Relaxed point defects in Cu2Al2Se3S (C2)

Each is one defect in a periodic cell, named by the atoms that it adds and removes. Nearby atoms may have rearranged, and its site needn't be the most stable one. Unless it was free, the lattice is the bulk crystal's, which may come from another functional.

Cr in place of one Al atom (Al11CrCu12S6Se18, charge -2, atomic moments summing to 3.8 μB), loosely relaxed in r2SCAN:
48
Lattice="3.6279 -8.2782 4.936 3.6279 8.2782 4.936 -4.9292 0 9.8682" pbc="T T T"
Se 1.189 -1.424 3.683
Se 1.253 4.09 3.807
Cu -0.699 0.002 4.245
Se 3.589 1.247 4.94
Cu 1.839 -2.75 5.614
Cu 1.854 2.803 5.724
Se -0.019 1.295 6.183
Cr 4.026 -5.646 6.843
Al 4.203 -0.135 6.788
Al 4.199 5.448 6.799
S 2.208 -7.076 7.44
S 2.402 -1.408 7.39
S 2.434 4.157 7.457
Al 0.586 -5.722 8.009
Al 0.625 -0.127 7.997
Al 0.603 5.396 8.011
Se -1.242 -1.477 8.62
Se 4.862 1.277 8.606
Se -1.239 4.024 8.645
Cu 2.991 -2.785 9.107
Cu -3.054 0.06 9.163
Cu 3.035 2.763 9.16
Se 1.161 -4.273 9.856
Se 1.233 1.267 9.851
Se 1.137 6.771 9.904
Cu -0.627 -2.785 10.583
Cu 5.413 -0.063 10.566
Cu -0.578 2.72 10.615
Se 3.544 -1.515 11.115
Se -2.426 1.305 11.094
Se 3.612 4.044 11.139
Al 1.726 -5.641 11.74
Al 1.721 -0.123 11.748
Al 1.729 5.37 11.749
S -0.07 -6.903 12.33
S -0.057 -1.402 12.312
S -0.075 4.135 12.336
Al -1.846 -5.567 12.944
Al -1.861 -0.09 12.854
Al -1.888 5.392 12.996
Se 2.273 1.289 13.591
Cu 0.519 -2.764 14.027
Cu 0.408 2.76 14.08
Se -1.311 -4.15 14.7
Se -1.252 6.85 14.8
Cu 2.966 0.001 15.541
Se 1.131 -1.5 16.048
Se 1.097 4.057 16.001

Cr in place of one Al atom (Al11CrCu12S6Se18, atomic moments summing to 2.5 μB), loosely relaxed in r2SCAN:
48
Lattice="3.6279 -8.2782 4.936 3.6279 8.2782 4.936 -4.9292 0 9.8682" pbc="T T T"
Se 1.195 -1.438 3.692
Se 1.291 4.036 3.812
Cu -0.691 0.03 4.165
Se 3.636 1.269 4.957
Cu 1.835 -2.758 5.627
Cu 1.861 2.744 5.754
Se -0.037 1.282 6.173
Cr 4.16 -5.586 6.828
Al 4.191 -0.141 6.809
Al 4.192 5.422 6.804
S 2.333 -6.945 7.361
S 2.401 -1.426 7.407
S 2.414 4.148 7.45
Al 0.582 -5.661 7.992
Al 0.609 -0.132 7.996
Al 0.601 5.404 8.011
Se -1.263 -1.467 8.644
Se 4.82 1.275 8.627
Se -1.27 4.046 8.637
Cu 3.007 -2.839 9.117
Cu -3.088 0.038 9.179
Cu 2.98 2.758 9.163
Se 1.156 -4.258 9.861
Se 1.178 1.268 9.866
Se 1.156 6.822 9.87
Cu -0.627 -2.774 10.598
Cu 5.406 -0.032 10.599
Cu -0.607 2.739 10.585
Se 3.567 -1.515 11.091
Se -2.467 1.318 11.114
Se 3.588 4.066 11.118
Al 1.717 -5.644 11.739
Al 1.719 -0.138 11.738
Al 1.722 5.418 11.738
S -0.076 -6.917 12.342
S -0.075 -1.41 12.341
S -0.061 4.131 12.321
Al -1.893 -5.634 12.886
Al -1.849 -0.098 12.933
Al -1.844 5.405 12.972
Se 2.341 1.272 13.57
Cu 0.466 -2.784 14.082
Cu 0.483 2.755 14.051
Se -1.356 -4.237 14.719
Se -1.283 6.833 14.814
Cu 2.97 -0.008 15.546
Se 1.125 -1.498 16.05
Se 1.106 4.057 16.002

Cr in place of one Al atom (Al11CrCu12S6Se18, charge +2, atomic moments summing to 0.9 μB), loosely relaxed in r2SCAN:
48
Lattice="3.6279 -8.2782 4.936 3.6279 8.2782 4.936 -4.9292 0 9.8682" pbc="T T T"
Se 1.203 -1.476 3.705
Se 1.208 4.027 3.688
Cu -0.669 -0.013 4.196
Se 3.638 -4.232 4.948
Se 3.619 1.289 4.949
Se 3.624 6.811 4.941
Cu 1.842 -2.783 5.638
Cu 1.82 2.761 5.656
Se -0.043 1.279 6.171
Cr 4.152 -5.703 6.808
Al 4.17 -0.12 6.826
Al 4.182 5.399 6.802
S 2.336 -6.953 7.43
S 2.392 -1.427 7.414
S 2.388 4.111 7.401
Al 0.551 -5.637 8.014
Al 0.592 -0.14 7.993
Al 0.598 5.396 8.007
Se -1.278 4.048 8.646
Se -1.278 -1.478 8.658
Se 4.801 1.293 8.659
Cu 2.981 -2.805 9.156
Cu -3.116 0.01 9.16
Cu 2.935 2.764 9.164
Se 1.154 -4.241 9.874
Se 1.16 1.26 9.87
Se 1.15 6.817 9.866
Cu -0.648 -2.788 10.604
Cu 5.445 0.007 10.625
Cu -0.611 2.734 10.583
Se 3.599 -1.492 11.094
Se -2.46 1.28 11.1
Se 3.59 4.062 11.106
Al 1.71 -5.647 11.743
Al 1.721 -0.144 11.738
Al 1.716 5.423 11.737
S -0.085 -6.927 12.349
S -0.07 -1.436 12.338
S -0.073 4.113 12.324
Al -1.882 -5.639 12.93
Al -1.853 5.411 12.94
Al -1.84 -0.136 12.952
Se 2.322 1.271 13.573
Cu 0.494 -2.755 14.103
Cu 0.475 2.76 14.069
Cu 2.975 -0.004 15.532
Se 1.116 -1.463 16.05
Se 1.109 4.042 16.035
